Relaxed structures from a DFT study of a Si vacancy near the interface of HfO2/SiO2 on Si0.75Ge0.25(001) strained to Si

They can include metastable forms and reference structures, such as a clean host or a free molecule. Learned potentials proposed many of the starting structures, and made any amorphous part.

A periodic cell (Ge22H4Hf33O130Si99, charge +2), relaxed in r2SCAN:
288
Lattice="10.8885 0 0 0 10.8885 0 1.0626 -0.3853 38.1647" pbc="T T T"
O 2.766 2.779 0.137
Si 3.982 3.864 0.214
O 8.238 8.147 0.183
Si 9.413 9.271 0.187
Si 1.519 1.755 0.315
Si 1.929 7.049 0.271
Si 3.99 9.406 0.283
Si 7.142 6.976 0.386
Si 7.43 1.8 0.467
Si 9.063 3.581 0.481
Si 0.17 8.131 1.514
Ge 2.74 0.061 1.577
Si 8.435 0.053 1.643
Si 5.602 2.767 1.622
Ge 5.508 8.179 1.641
Si 2.989 5.506 1.65
Ge 10.866 2.755 1.778
Ge 8.218 5.381 1.769
Si 4.202 1.387 2.949
Ge 1.464 4.219 2.989
Si 9.721 6.796 2.966
Si 1.422 9.524 2.988
Ge 6.931 9.622 2.965
Si 4.239 6.815 3.117
Si 9.668 1.3 3.185
Si 6.811 4.089 3.157
Si 5.518 0.042 4.404
Ge 2.825 2.742 4.393
Si 2.812 8.202 4.397
Ge 8.302 8.163 4.385
Si 0.148 -0.043 4.496
Si 8.246 2.713 4.458
Si 5.535 5.473 4.541
Si 10.988 5.501 4.464
Si 1.458 1.383 5.826
Si 6.872 1.369 5.778
Si 4.127 4.123 5.818
Si 9.62 4.103 5.803
Si 6.927 6.832 5.842
Si 1.457 6.857 5.777
Si 9.63 9.53 5.806
Si 4.179 9.553 5.788
Ge 8.232 -0.004 7.204
Si 2.843 0.052 7.177
Ge 5.504 2.734 7.172
Si 10.96 2.741 7.211
Ge 2.76 5.481 7.233
Si 8.296 5.479 7.205
Ge 10.95 8.143 7.217
Si 5.543 8.194 7.202
Si 4.166 1.385 8.578
Si 9.582 1.399 8.586
Si 1.357 4.122 8.628
Ge 6.88 4.14 8.568
Si 4.201 6.821 8.58
Si 6.887 9.514 8.618
Ge 1.444 9.589 8.556
Si 9.594 6.802 8.65
Si 10.892 0.004 9.946
Si 5.561 0.055 9.937
Si 2.83 2.812 9.9
Ge 8.177 2.717 10.047
Si 5.523 5.477 10.003
Ge 2.829 8.187 9.974
Si 8.234 8.15 10.033
Si 10.88 5.446 10.089
Si 1.426 1.418 11.103
Si 4.252 9.586 11.27
Si 4.232 4.058 11.369
Si 1.423 6.846 11.361
Si 6.875 6.789 11.409
Si 9.559 9.553 11.411
Si 6.741 1.406 11.462
Si 9.392 4.154 11.484
Ge 2.827 0.119 12.483
Ge 10.946 2.7 12.521
Si 2.94 5.57 12.633
Si 8.107 0.002 12.772
Si 10.959 8.184 12.77
Ge 5.59 8.272 12.763
Si 5.561 2.85 12.935
Ge 7.892 5.387 13.121
Ge 1.49 4.162 13.778
Si 9.707 1.2 13.922
Si 1.657 9.542 13.883
Si 4.065 1.329 14.093
Si 9.624 6.809 14.147
Si 4.223 6.882 14.147
Ge 6.948 9.581 14.41
Si 0.453 0.081 15.248
Si 2.369 2.558 15.205
Si 6.06 5.813 15.216
Si 11.022 5.319 15.279
Si 3.265 8.714 15.378
Si 4.947 10.464 15.434
Si 8.273 7.921 15.708
O 0.877 1.738 15.754
Si 9.97 2.456 15.788
O 10.194 4.039 15.988
O 7.018 6.899 15.955
H 1.022 5.976 16.261
O 2.926 3.268 16.52
O 5.482 4.995 16.49
O 11.26 10.259 16.712
H 5.162 0.01 16.843
O 2.465 8.579 16.822
O 9.049 1.887 16.975
O 8.96 8.096 17.181
O 6.995 3.434 17.705
Si 1.338 9.37 17.71
Si 5.737 4.429 18.007
Si 2.797 3.377 18.131
Si 8.306 2.643 18.243
O 10.227 5.949 18.168
O 1.364 4.126 18.404
Si 9.865 7.516 18.419
O 4.237 4.027 18.525
O 11.261 8.329 18.455
O 2.819 1.902 18.744
O 9.546 3.515 18.829
O 2.102 10.297 18.775
Si 10.77 4.61 18.945
O 7.63 1.575 19.218
O 6.276 5.363 19.221
Si 2.193 0.756 19.689
O 9.06 7.711 19.821
O 0.681 1.261 20.018
O 6.771 10.084 20.122
Si 7.666 0.525 20.448
O 10.922 4.931 20.495
O 9.262 0.217 20.584
Si 6.503 5.153 20.833
O 3.049 0.533 21.021
Si 10.512 1.018 21.199
O 7.927 4.508 21.225
Si 9.254 7.979 21.417
Hf 6.058 8.795 21.44
O 5.339 4.187 21.461
O 6.457 6.648 21.488
O 7.211 1.166 21.841
O 3.294 5.739 21.777
O 10.407 8.961 21.769
O 10.133 2.41 22.015
Hf 9.799 4.452 22.005
O 4.21 8.207 21.987
O 7.897 8.545 22.216
O 2.956 3.106 22.256
Si 3.966 4.352 22.284
O 9.391 6.57 22.255
O 1.611 7.699 22.27
O 11.179 0.28 22.475
Si 3.07 7.169 22.488
O 5.455 10.261 22.721
Hf 3.233 1.026 22.945
O 11.366 4.799 23.312
Hf 0.77 9.221 23.277
Hf 7.621 6.602 23.44
O 2.664 9.937 23.432
Hf 6.651 0.81 23.712
O 4.986 1.94 23.734
O 1.677 1.827 23.878
O 3.913 4.581 23.948
O 6.526 4.979 23.939
Hf 10.516 1.533 24.1
O 8.925 4.823 24.07
O 5.924 7.578 24.123
O 8.487 1.959 24.16
O 3.396 7.187 24.167
Hf 1.929 3.829 24.329
Hf 4.493 9.169 24.262
O 11.51 7.808 24.798
Hf 10.474 6.015 24.875
O 8.748 7.4 24.915
O 10.7 10.595 24.87
Hf 7.563 3.579 25.146
Hf 5.089 5.898 25.108
O 6.264 10.107 25.051
O 3.767 0.333 25.2
O 11.062 3.053 25.403
O 1.425 5.464 25.623
O 6.647 1.639 25.703
Hf 4.6 2.178 25.881
O 2.782 3.006 26.05
O 5.643 3.991 26.051
Hf 2.205 7.298 26.152
O 3.761 8.754 26.161
O 6.726 6.258 26.457
O 3.807 5.998 26.638
O 9.824 5.97 26.746
O 8.652 9.739 26.654
Hf 8.334 7.557 26.917
Hf 10.565 10.406 26.927
Hf 6.871 10.613 26.915
O 1.501 0.761 26.992
O 8.036 3.735 27.045
O 1.321 9.1 27.006
Hf 3.062 10.454 27.04
O 9.964 1.436 27.179
Hf 0.975 2.697 27.299
O 4.735 0.86 27.503
O 6.543 8.788 27.713
Hf 6.539 4.892 28.016
O 1.986 6.883 28.212
O 10.012 7.913 28.161
O 7.304 1.102 28.349
O 10.423 3.893 28.351
Hf 8.909 2.475 28.52
O 2.273 3.762 28.469
O 4.938 3.631 28.564
Hf 3.41 5.444 28.626
O 8.052 6.147 28.679
Hf 9.983 5.833 28.889
O 5.252 6.357 28.989
O 2.803 9.696 29.004
O 10.65 10.31 29.01
Hf 0.866 8.489 29.115
Hf 5.625 1.854 29.343
O 0.942 1.842 29.495
O 7.317 3.441 29.544
Hf 5.786 8.297 29.53
O 5.431 10.454 29.807
O 3.754 1.486 30.047
Hf 2.372 2.942 30.345
O 11.092 6.918 30.265
O 9.296 1.861 30.424
O 2.932 5.092 30.521
O 7.396 8.167 30.519
Hf 10.912 0.466 30.723
Hf 3.628 10.339 30.657
O 9.541 4.648 30.884
O 4.421 8.444 31.042
O 0.938 9.343 31.029
O 5.862 2.487 31.39
Hf 7.938 3.222 31.528
O 1.96 0.843 31.747
O 1.063 3.678 31.793
Si 10.583 4.49 32.097
Si 7.716 8.38 32.086
O 3.503 3.36 32.221
O 7.08 4.902 32.225
Hf 11.165 7.851 32.27
O 9.891 0.065 32.423
O 2.393 7.2 32.409
O 9.175 7.82 32.365
O 7.465 9.93 32.456
Hf 2.518 5.17 32.583
Si 4.837 2.586 32.656
O 7.819 1.69 32.785
O 11.236 5.799 32.771
O 6.503 7.568 32.906
O 3.226 9.823 32.853
Si 8.415 0.223 33.056
Si 2.757 0.46 33.132
O 4.267 1.111 33.062
O 4.719 5.923 33.081
Hf 4.058 7.936 33.093
O 9.761 3.572 33.204
Si 6.367 5.916 33.223
O 5.424 3.314 34.002
O 11.191 8.697 34.085
O 1.918 0.764 34.45
O 2.424 5.164 34.562
O 8.258 0.042 34.689
O 7.162 5.812 34.654
Si 9.961 3.416 34.854
O 3.415 7.581 34.972
O 11.483 2.87 35.225
O 8.775 2.49 35.421
O 9.619 4.889 35.424
O 9.241 7.444 35.415
O 3.465 2.519 35.51
Si 5.089 2.777 35.511
Si 10.744 8.108 35.501
Si 1.93 1.945 35.56
Si 8.468 6.033 35.593
Si 2.426 6.422 35.566
Si 7.785 1.221 35.677
O 6.173 1.553 35.662
O 11.814 6.963 35.899
O 5.402 3.76 36.794
O 10.768 9.181 36.773
O 1.808 1.256 37.038
O 2.822 5.84 37.056
O 7.845 5.956 37.108
O 8.079 0.752 37.201
H 5.699 9.607 37.248
H 10.649 3.667 37.352
O 3.935 7.922 38.004

A periodic cell (Ge22H4Hf33O130Si99, charge +2), relaxed in r2SCAN:
288
Lattice="10.8885 0 0 0 10.8885 0 1.0626 -0.3853 38.1647" pbc="T T T"
O 2.866 2.719 0.136
Si 4.067 3.824 0.218
O 8.343 8.086 0.192
Si 9.496 9.233 0.198
Si 1.602 1.716 0.317
Si 2.02 7.021 0.271
Si 4.103 9.359 0.294
Si 7.225 6.935 0.399
Si 7.518 1.765 0.468
Si 9.166 3.534 0.487
Si 0.271 8.097 1.517
Ge 2.841 0.015 1.576
Si 8.523 0.014 1.648
Si 5.698 2.731 1.626
Si 3.078 5.465 1.65
Ge 5.611 8.137 1.665
Ge 0.075 2.709 1.797
Ge 8.32 5.334 1.768
Si 4.32 1.33 2.95
Ge 1.58 4.162 3.003
Si 9.835 6.74 2.964
Si 1.537 9.471 2.996
Ge 7.045 9.567 2.984
Si 4.347 6.755 3.125
Si 9.776 1.241 3.196
Si 6.932 4.03 3.165
Si 5.631 -0.013 4.415
Ge 2.954 2.69 4.401
Si 2.927 8.143 4.41
Ge 8.428 8.107 4.385
Si 8.357 2.648 4.474
Si 0.212 5.446 4.474
Si 5.66 5.42 4.544
Si 0.271 10.79 4.503
Si 1.606 1.312 5.83
Si 7.006 1.281 5.806
Si 4.286 4.048 5.825
Si 9.748 4.033 5.811
Si 1.593 6.78 5.792
Si 7.061 6.769 5.847
Si 4.308 9.486 5.801
Si 9.769 9.453 5.81
Si 2.986 -0.016 7.201
Si 0.223 2.671 7.199
Ge 5.643 2.655 7.197
Ge 2.924 5.41 7.241
Si 8.424 5.411 7.213
Si 5.68 8.126 7.212
Ge 11.086 8.076 7.228
Ge 8.376 10.786 7.22
Si 4.32 1.301 8.621
Si 9.762 1.298 8.564
Si 1.544 4.029 8.607
Ge 7.04 4.046 8.588
Si 4.364 6.748 8.603
Ge 1.599 9.501 8.573
Si 9.734 6.725 8.654
Si 7.031 9.407 8.658
Si 2.975 2.722 9.944
Si 11.062 -0.071 9.96
Si 5.723 -0.037 9.979
Ge 8.387 2.613 10.016
Si 5.679 5.382 10.025
Si 11.083 5.371 10.023
Ge 2.986 8.111 10.003
Si 8.368 8.024 10.092
Si 1.616 1.299 11.171
Si 4.418 9.484 11.32
Si 4.363 4.008 11.397
Si 9.709 4.021 11.375
Si 1.559 6.758 11.359
Si 9.7 9.486 11.399
Si 6.971 1.32 11.465
Si 7.065 6.563 11.512
Ge 3.031 0.047 12.584
Ge 11.133 2.582 12.578
Si 2.984 5.438 12.676
Si 11.083 8.12 12.731
Si 8.342 -0.05 12.84
Ge 5.756 8.12 12.781
Si 5.78 2.796 12.871
Ge 8.324 5.034 13.091
Ge 1.606 4.032 13.919
Si 1.601 9.59 13.891
Si 4.371 1.343 14.102
Si 9.761 1.336 14.09
Si 9.749 6.763 14.104
Si 4.121 6.971 14.1
Ge 7.046 9.482 14.385
Si 8.808 3.213 15.172
Si 2.703 2.485 15.282
Si 11.063 5.27 15.29
Si 0.543 0.201 15.357
Si 3.211 8.824 15.408
Si 5.077 10.414 15.449
Si 8.273 7.786 15.634
Si 5.563 6.133 15.676
O 1.618 1.356 15.764
O 9.969 4.141 15.85
O 7.052 6.656 15.869
O 7.877 2.663 16.392
H 0.971 5.88 16.375
O 3.082 3.324 16.617
O 11.172 10.255 16.736
H 5.337 -0.094 16.866
O 2.45 8.654 16.864
O 4.969 5.545 17.011
O 8.84 8.069 17.135
Si 1.242 9.368 17.732
Si 7.725 2.822 18.034
Si 2.52 3.38 18.147
O 6.301 3.597 18.131
O 10.002 5.915 18.091
O 0.986 3.941 18.178
Si 5.179 4.711 18.411
Si 9.747 7.489 18.375
O 11.177 8.244 18.38
O 9.128 3.492 18.523
O 2.65 1.895 18.73
Si 10.424 4.481 18.755
O 7.438 1.479 18.877
O 3.686 4.279 18.865
O 1.933 10.267 18.869
O 5.857 5.668 19.504
Si 2.034 0.772 19.708
O 8.956 7.724 19.781
O 11.423 1.302 20.039
O 6.633 10.121 20.05
Si 7.474 0.623 20.277
O 10.642 4.725 20.317
O 9.069 0.353 20.51
O 2.908 0.597 21.037
Si 6.368 5.245 21.002
Si 10.329 1.081 21.189
O 7.813 4.578 21.194
Si 9.181 8.03 21.372
Hf 5.996 8.866 21.426
O 5.274 4.19 21.598
O 6.988 1.309 21.655
O 6.385 6.72 21.686
O 10.38 8.98 21.655
O 3.255 5.797 21.797
O 10.002 2.47 22.027
Hf 9.69 4.506 21.984
O 4.156 8.271 22.019
O 9.303 6.63 22.234
O 7.852 8.647 22.181
O 2.831 3.182 22.308
Si 3.871 4.403 22.346
O 1.552 7.738 22.266
O 10.943 0.303 22.473
Si 3.014 7.226 22.503
O 5.388 10.328 22.677
Hf 3.127 1.073 22.951
Hf 0.676 9.263 23.24
O 11.277 4.859 23.27
O 2.559 9.99 23.417
Hf 7.567 6.697 23.504
Hf 6.565 0.923 23.598
O 4.886 2.008 23.703
O 1.546 1.845 23.847
O 3.82 4.64 23.997
O 6.458 5.057 23.955
Hf 10.404 1.566 24.103
O 8.378 2.026 24.091
O 8.844 4.905 24.087
O 3.341 7.247 24.175
O 5.873 7.666 24.211
Hf 4.436 9.239 24.25
Hf 1.821 3.862 24.308
O 11.455 7.86 24.776
Hf 10.418 6.068 24.874
O 8.734 7.499 24.94
O 10.629 10.631 24.871
O 6.215 10.217 24.979
Hf 5.026 5.963 25.128
O 3.697 0.38 25.17
Hf 7.482 3.645 25.151
O 10.978 3.112 25.391
O 6.569 1.718 25.648
O 1.37 5.515 25.596
Hf 4.535 2.234 25.851
O 2.699 3.034 26.02
O 5.571 4.049 26.066
Hf 2.146 7.354 26.136
O 3.707 8.815 26.148
O 6.699 6.293 26.463
O 3.745 6.064 26.646
O 8.596 9.794 26.653
O 9.783 6.02 26.75
Hf 6.813 -0.215 26.855
Hf 8.289 7.616 26.933
Hf 10.514 10.444 26.921
O 1.445 0.804 26.986
O 7.981 3.777 27.043
O 1.27 9.143 26.999
Hf 3.011 10.505 27.033
O 9.912 1.478 27.154
Hf 0.925 2.742 27.285
O 4.682 0.914 27.472
O 6.482 8.852 27.68
Hf 6.5 4.938 28.035
O 1.924 6.923 28.201
O 9.96 7.966 28.168
O 7.25 1.153 28.302
O 10.375 3.929 28.342
O 2.232 3.812 28.449
Hf 8.862 2.509 28.507
O 4.896 3.683 28.592
Hf 3.363 5.499 28.623
O 8.015 6.187 28.696
Hf 9.947 5.872 28.887
O 5.211 6.413 28.979
O 2.767 9.736 28.991
O 10.617 10.354 29.008
Hf 0.826 8.53 29.109
Hf 5.589 1.89 29.333
O 0.915 1.888 29.491
O 7.288 3.478 29.543
Hf 5.759 8.356 29.515
O 5.394 10.501 29.794
O 3.719 1.518 30.032
Hf 2.354 2.987 30.327
O 11.058 6.955 30.259
O 9.258 1.88 30.407
O 2.893 5.134 30.515
O 7.371 8.22 30.503
Hf 3.59 10.372 30.65
Hf 10.892 0.505 30.716
O 9.531 4.661 30.895
O 4.4 8.483 31.03
O 0.926 9.374 31.021
O 5.855 2.494 31.382
Hf 7.924 3.241 31.526
O 1.943 0.865 31.747
O 1.061 3.698 31.797
Si 10.578 4.506 32.105
Si 7.704 8.418 32.071
O 3.512 3.398 32.2
O 7.075 4.923 32.23
O 9.166 7.863 32.348
Hf 11.156 7.876 32.264
O 9.883 0.094 32.415
O 2.389 7.223 32.405
O 7.452 9.966 32.449
Si 4.831 2.606 32.649
Hf 2.513 5.193 32.583
O 7.817 1.721 32.796
O 11.229 5.823 32.767
O 3.211 9.844 32.848
O 6.502 7.596 32.897
Si 8.41 0.25 33.054
Si 2.743 0.481 33.13
O 4.25 1.135 33.05
O 4.723 5.95 33.082
Hf 4.053 7.961 33.087
O 9.778 3.581 33.218
Si 6.372 5.945 33.226
O 5.432 3.318 33.998
O 11.199 8.701 34.088
O 1.923 0.778 34.459
O 2.435 5.174 34.559
O 8.275 0.05 34.685
O 7.178 5.841 34.655
Si 9.986 3.423 34.866
O 3.422 7.597 34.968
O 11.51 2.88 35.243
O 8.807 2.49 35.437
O 9.636 4.894 35.433
O 9.261 7.451 35.424
O 3.492 2.526 35.517
Si 5.118 2.778 35.51
Si 10.767 8.108 35.506
Si 1.957 1.953 35.576
Si 8.486 6.041 35.599
Si 2.448 6.429 35.567
Si 7.815 1.222 35.687
O 6.203 1.554 35.663
O 11.834 6.958 35.902
O 5.45 3.753 36.795
O 10.814 9.174 36.784
O 2.865 5.838 37.047
O 1.86 1.252 37.051
O 7.876 5.951 37.118
O 8.121 0.739 37.204
H 5.824 9.557 37.264
H 10.755 3.622 37.361
O 4.054 7.873 38.004

A periodic cell (Ge22H4Hf33O130Si99, charge +1, net moment 1 μB), relaxed in r2SCAN:
288
Lattice="10.8885 0 0 0 10.8885 0 1.0626 -0.3853 38.1647" pbc="T T T"
O 2.832 2.775 0.101
O 8.302 8.144 0.145
Si 4.042 3.868 0.204
Si 9.471 9.275 0.179
Si 1.584 1.755 0.311
Si 1.992 7.056 0.271
Si 4.063 9.396 0.256
Si 7.2 6.981 0.379
Si 7.497 1.802 0.462
Si 9.138 3.575 0.46
Ge 2.819 0.059 1.534
Si 0.238 8.141 1.487
Si 8.506 0.057 1.627
Si 5.672 2.777 1.594
Si 3.062 5.51 1.633
Ge 5.578 8.185 1.619
Ge 8.297 5.386 1.721
Ge 0.051 2.76 1.761
Si 4.285 1.382 2.914
Si 9.797 6.793 2.933
Ge 7.006 9.619 2.948
Ge 1.544 4.217 2.977
Si 1.505 9.527 2.953
Si 6.904 4.095 3.117
Si 4.322 6.814 3.097
Si 9.749 1.301 3.166
Ge 8.387 8.158 4.339
Si 5.596 0.045 4.366
Ge 2.918 2.738 4.351
Si 8.326 2.722 4.423
Si 0.178 5.51 4.428
Si 2.894 8.207 4.36
Si 0.244 -0.04 4.458
Si 5.639 5.476 4.5
Si 6.953 1.373 5.739
Si 1.543 6.86 5.736
Si 1.57 1.372 5.79
Si 4.245 4.11 5.764
Si 9.711 4.104 5.77
Si 7.025 6.83 5.811
Si 9.723 9.522 5.751
Si 4.263 9.556 5.755
Ge 8.334 -0.001 7.122
Ge 5.584 2.716 7.146
Si 11.076 2.739 7.146
Ge 2.883 5.483 7.143
Si 5.633 8.196 7.149
Si 2.94 0.044 7.164
Si 8.393 5.48 7.178
Ge 11.047 8.159 7.168
Si 9.718 1.365 8.497
Si 1.523 4.111 8.526
Ge 6.976 4.117 8.527
Si 4.28 6.83 8.521
Si 6.98 9.535 8.538
Ge 1.539 9.577 8.544
Si 4.257 1.372 8.587
Si 9.708 6.818 8.603
Si 5.654 0.01 9.919
Si 11.005 0.016 9.925
Ge 8.332 2.67 9.928
Si 2.899 2.792 9.902
Si 5.59 5.471 9.914
Si 11.105 5.47 9.94
Si 8.338 8.211 9.944
Ge 2.923 8.173 9.961
Si 1.506 1.411 11.165
Si 9.701 4.097 11.207
Si 6.932 6.842 11.24
Si 4.271 4.123 11.329
Si 4.332 9.556 11.287
Si 6.975 1.306 11.377
Si 1.552 6.812 11.373
Si 9.656 9.577 11.377
Ge 2.923 0.107 12.523
Ge 8.33 5.47 12.54
Si 5.624 2.714 12.647
Ge 10.997 2.692 12.577
Si 3.004 5.536 12.749
Ge 5.636 8.167 12.738
Si 11.036 8.189 12.696
Si 8.29 -0.007 12.865
Ge 1.522 4.113 13.895
Si 1.566 9.621 13.894
Si 9.626 6.835 14.039
Si 4.287 1.36 14.064
Si 9.559 1.535 14.117
Si 4.403 6.782 14.259
Ge 6.967 9.448 14.37
Si 2.62 2.533 15.218
Si 10.878 5.289 15.231
Si 11.313 0.287 15.296
O 7.195 4.365 15.254
Si 8.473 3.3 15.436
Si 3.216 8.73 15.366
Si 5.005 10.415 15.398
Si 6.348 5.78 15.554
Si 8.03 7.591 15.628
O 1.531 1.419 15.715
O 9.774 4.213 15.839
H 0.751 5.963 16.305
O 3.101 3.319 16.548
O 8.083 2.33 16.678
O 11.092 10.32 16.678
H 5.261 -0.041 16.802
O 2.371 8.676 16.805
O 5.526 5.59 16.955
O 8.672 7.83 17.144
Si 1.17 9.418 17.65
Si 2.651 3.431 18.103
Si 7.879 2.721 18.242
O 1.117 4.003 18.213
O 10.065 5.882 18.212
O 6.5 3.564 18.285
Si 5.417 4.753 18.336
O 11.063 8.316 18.294
Si 9.696 7.449 18.369
O 9.288 3.426 18.684
O 3.874 4.351 18.682
O 2.75 1.965 18.762
Si 10.555 4.464 18.846
O 1.885 10.331 18.779
O 7.518 1.422 19.095
O 5.96 5.678 19.539
Si 2.078 0.802 19.662
O 8.966 7.704 19.819
O 0.593 1.352 20.049
O 6.723 10.022 20.141
Si 7.585 0.498 20.411
O 10.79 4.693 20.414
O 9.185 0.233 20.598
O 2.941 0.55 20.998
Si 6.424 5.187 21.018
Si 10.431 1.036 21.215
O 7.867 4.511 21.23
Si 9.208 7.971 21.41
Hf 6.035 8.771 21.485
O 5.317 4.134 21.602
O 10.396 8.926 21.731
O 7.116 1.179 21.791
O 3.281 5.728 21.826
O 6.428 6.642 21.75
Hf 9.745 4.451 22.01
O 4.184 8.197 22.043
O 10.049 2.4 22.079
O 2.878 3.114 22.308
O 9.341 6.562 22.262
O 1.583 7.673 22.299
O 7.887 8.567 22.254
Si 3.916 4.335 22.354
O 11.1 0.266 22.477
Si 3.044 7.157 22.53
O 5.418 10.253 22.728
Hf 3.163 1.007 22.919
O 11.32 4.801 23.315
Hf 0.723 9.208 23.271
O 2.615 9.932 23.433
Hf 7.611 6.627 23.544
Hf 6.605 0.828 23.682
O 4.918 1.922 23.724
O 1.622 1.792 23.893
O 3.866 4.562 24.012
O 6.497 4.982 23.988
Hf 10.462 1.515 24.113
O 8.887 4.849 24.129
O 8.434 1.958 24.167
O 3.372 7.177 24.205
O 5.903 7.598 24.238
Hf 1.869 3.804 24.336
Hf 4.463 9.174 24.289
O 11.5 7.803 24.811
Hf 10.46 6.013 24.907
O 10.657 10.573 24.879
O 8.777 7.449 24.973
O 6.246 10.13 25.041
Hf 5.059 5.894 25.148
O 3.737 0.306 25.215
Hf 7.526 3.58 25.178
O 11.02 3.047 25.412
O 1.406 5.453 25.637
O 6.597 1.65 25.694
Hf 4.557 2.173 25.86
O 2.735 2.987 26.062
O 5.606 3.983 26.098
Hf 2.181 7.296 26.17
O 3.734 8.751 26.189
O 6.73 6.242 26.481
O 3.783 6.001 26.672
O 8.623 9.75 26.685
O 9.816 5.968 26.78
Hf 6.841 -0.268 26.907
Hf 10.543 10.399 26.937
O 1.471 0.753 27.002
Hf 8.319 7.567 26.957
O 1.296 9.095 27.024
O 8.015 3.731 27.071
Hf 3.038 10.455 27.058
O 9.94 1.43 27.183
Hf 0.955 2.692 27.311
O 4.702 0.88 27.506
O 6.512 8.794 27.71
Hf 6.527 4.892 28.053
O 1.962 6.88 28.23
O 9.988 7.919 28.188
O 7.277 1.108 28.344
O 10.405 3.883 28.364
Hf 8.892 2.465 28.53
O 2.253 3.767 28.478
O 4.914 3.657 28.626
Hf 3.397 5.446 28.651
O 8.04 6.143 28.714
Hf 9.972 5.824 28.91
O 5.24 6.369 29.006
O 2.784 9.696 29.02
O 10.635 10.311 29.024
Hf 0.85 8.487 29.129
Hf 5.606 1.858 29.349
O 0.935 1.839 29.504
Hf 5.776 8.308 29.538
O 7.309 3.437 29.558
O 5.416 10.459 29.81
O 3.74 1.483 30.055
O 11.084 6.912 30.276
O 9.285 1.852 30.432
Hf 2.365 2.943 30.352
O 2.911 5.092 30.539
O 7.394 8.185 30.516
Hf 10.907 0.463 30.734
Hf 3.615 10.339 30.67
O 9.543 4.639 30.892
O 4.413 8.446 31.046
O 0.931 9.338 31.04
O 5.861 2.473 31.393
Hf 7.935 3.213 31.541
O 1.955 0.832 31.757
O 1.061 3.663 31.808
Si 10.582 4.479 32.107
Si 7.716 8.381 32.085
O 3.507 3.356 32.225
O 7.077 4.9 32.219
Hf 11.166 7.841 32.28
O 9.888 0.063 32.431
O 2.395 7.189 32.415
O 9.174 7.818 32.363
O 7.463 9.927 32.465
Hf 2.517 5.16 32.602
Si 4.838 2.575 32.66
O 7.814 1.684 32.794
O 11.236 5.788 32.78
O 6.502 7.565 32.899
O 3.221 9.814 32.859
Si 8.414 0.219 33.068
Si 2.755 0.451 33.141
O 4.267 1.098 33.055
O 4.724 5.917 33.089
Hf 4.059 7.928 33.101
O 9.758 3.562 33.208
Si 6.373 5.913 33.225
O 5.442 3.302 33.995
O 11.207 8.697 34.081
O 1.926 0.759 34.46
O 2.433 5.161 34.574
O 7.183 5.814 34.645
O 8.265 0.036 34.697
Si 9.974 3.412 34.861
O 3.421 7.58 34.972
O 11.501 2.866 35.212
O 8.787 2.485 35.421
O 9.635 4.889 35.417
O 9.261 7.447 35.398
O 3.484 2.523 35.491
Si 5.11 2.778 35.512
Si 10.762 8.114 35.502
Si 1.95 1.947 35.566
Si 8.487 6.037 35.591
Si 2.438 6.42 35.58
Si 7.801 1.215 35.691
O 6.189 1.547 35.666
O 11.825 6.959 35.894
O 5.439 3.775 36.773
O 10.806 9.196 36.757
O 1.845 1.262 37.04
O 2.846 5.841 37.059
O 7.867 5.968 37.1
O 8.112 0.745 37.204
H 5.775 9.585 37.216
H 10.723 3.641 37.324
O 4.01 7.911 37.969
